Sc2Cd (Cmcm)

Sc2Cd was derived from Sc2Zn (Cmcm; itself a constructed crystal) by replacing Zn by Cd.

Method
The DFT code relaxed the cell in r2SCAN, with the DFT code's soft PAW datasets, plane waves to 500 eV, Gaussian smearing of 0.1 eV. A copy was also relaxed with the hybrid HSE06, PBEsol and the machine-learned potential PET-OMat-S.

Computing times, on virtual CPUs of a shared AMD EPYC server
Method | k-points | One run
r2SCAN | 11×8×11 | 88 s on 1 CPU
PBEsol | 11×8×11 | 64 s on 1 CPU
r2SCAN+SOC | 11×8×11 | 59 s on 4 CPUs
HSE06 | 9×7×9 | 48 s on 8 CPUs
PET-OMat-S | n/a | under 1 s on 1 CPU
One run is the wall time to compute the 6-atom cell from scratch, at fixed geometry with those k-points, plus any analysis of its bands, orbitals and charges, which differs between methods.

HSE06 tends to make a metal's bands too wide and its moments too large, so a GGA is often nearer to measurement. The density of states is a broadened average over interpolated bands, and can be 20% or more from the value at the Fermi level itself.

Properties
Property | r2SCAN | HSE06 | PBEsol | PET-OMat-S
Formation energy (eV/atom) | −0.233 | −0.234 | −0.220 | −0.206
Volume per atom (Å³) | 22.85 | 23.11 | 21.91 | 23.04
Bulk modulus (GPa) | n/a | n/a | 66 | 60
Density of states at E_F (states/eV per atom) | 1.09 | 0.76 | 1.20 | n/a
Shear modulus (GPa) | n/a | n/a | 31 | 26
Debye temperature from elasticity (K) | n/a | n/a | 293 | 273
Highest phonon at Γ (cm⁻¹) | 238 | 236 | 243 | 232

It has no band gap in r2SCAN, and the states at the Fermi level are mainly Sc d. It has none in HSE06 either.

Stability
At 0 K, r2SCAN finds no imaginary vibration at the zone centre.

Structure
data_Sc2Cd
_symmetry_space_group_name_H-M 'Cmcm'
_symmetry_Int_Tables_number 63
_cell_length_a 3.501
_cell_length_b 15.69
_cell_length_c 4.991
_cell_angle_alpha 90
_cell_angle_beta 90
_cell_angle_gamma 90
loop_
_atom_site_label
_atom_site_fract_x
_atom_site_fract_y
_atom_site_fract_z
Sc1 0 0.0884 0.75
Sc2 0 0.2296 0.25
Cd1 0 0.5742 0.25